Relaxed structures: In0.6875Al0.1875Ga0.125P/Al0.8125Ga0.1875P0.75Sb0.25 on GaAs(001)

Each layer is strained to the substrate's lattice, and an alloy is one quasirandom cell.

A superlattice of the two layers (Al23Ga8In17P41Sb7), relaxed in r2SCAN:
96
Lattice="7.9917 0 0 0 7.9917 0 0 0 34.326" pbc="T T T"
Al 0.027 3.953 0.615
In 3.972 3.838 0.715
In 0.023 0.021 0.766
In 3.972 0.116 0.906
P 6.121 3.971 2.032
P 1.874 3.862 2.13
P 6.03 0.005 2.305
P 1.958 0.121 2.388
In 1.983 5.911 3.636
Ga 1.945 2.073 3.695
In 6.042 2.078 3.695
In 6.011 5.899 3.682
P 0.101 2.115 5.146
P 3.896 2.119 5.058
P 0.025 5.881 5.209
P 3.973 5.878 5.177
In 3.952 0.038 6.539
Ga 3.952 3.96 6.538
In 0.038 0.022 6.556
Al 0.032 3.976 6.569
P 5.987 3.976 7.797
P 1.996 3.897 7.919
P 5.997 7.989 8.012
P 1.989 0.098 8.133
Al 1.984 2.064 9.432
In 6.016 2.058 9.435
In 1.985 5.928 9.437
In 6.019 5.915 9.437
P 3.896 2.053 10.795
P 0.108 2.145 10.888
P 3.993 5.962 10.918
P 0.018 5.865 11.015
In 0.04 0.047 12.319
In 3.955 0.048 12.31
Al 0.038 3.963 12.417
In 3.963 3.966 12.429
P 5.986 0.022 13.764
P 6.097 3.984 13.784
P 2.004 0.106 13.892
P 1.901 3.904 13.903
Ga 1.996 1.982 15.303
In 5.986 1.98 15.311
In 1.979 6.021 15.313
In 6.007 6.024 15.289
P 0.101 1.942 16.709
P 3.889 1.981 16.749
P 3.993 6.039 16.827
P 7.985 6.059 16.858
Al 0.016 3.953 17.925
Ga 3.962 3.996 18.019
Ga 3.957 0.028 18.189
Al 0.027 0.063 18.17
P 6.012 0.074 19.472
P 1.966 0.051 19.578
Sb 6.018 3.948 19.556
Sb 1.953 3.977 19.611
Al 6.135 6.192 20.883
Al 1.831 6.163 20.993
Al 5.991 1.816 21.066
Al 1.993 1.857 21.126
P 4.023 1.894 22.419
P 7.957 1.928 22.421
Sb 4.023 6.035 22.376
P 7.936 6.078 22.415
Al 7.853 3.996 23.659
Al 7.97 0.013 23.838
Al 4.157 3.834 23.761
Ga 4.002 0.085 23.934
P 1.975 0.025 25.18
P 6.006 0.019 25.194
Sb 1.989 3.988 25.181
P 6.025 3.973 25.198
Al 6.005 1.962 26.534
Al 5.987 6.03 26.506
Al 2.005 6.165 26.621
Al 1.991 1.843 26.651
P 4.027 1.926 27.902
P 7.961 1.913 27.872
P 4.024 6.074 27.89
P 7.963 6.08 27.868
Al 0 3.984 29
Ga 4.002 4.007 29.09
Al 7.961 0.021 29.309
Ga 4.045 7.988 29.366
P 1.96 0.03 30.646
Sb 1.969 3.97 30.646
P 6.049 0.018 30.725
Sb 6.03 3.98 30.666
Al 1.829 6.141 32.058
Al 6.173 6.123 32.13
Al 1.988 1.85 32.174
Al 6.016 1.866 32.202
P 3.995 1.895 33.446
P 0.014 2.022 33.528
Sb 3.972 6.05 33.484
P 0.037 5.951 33.586
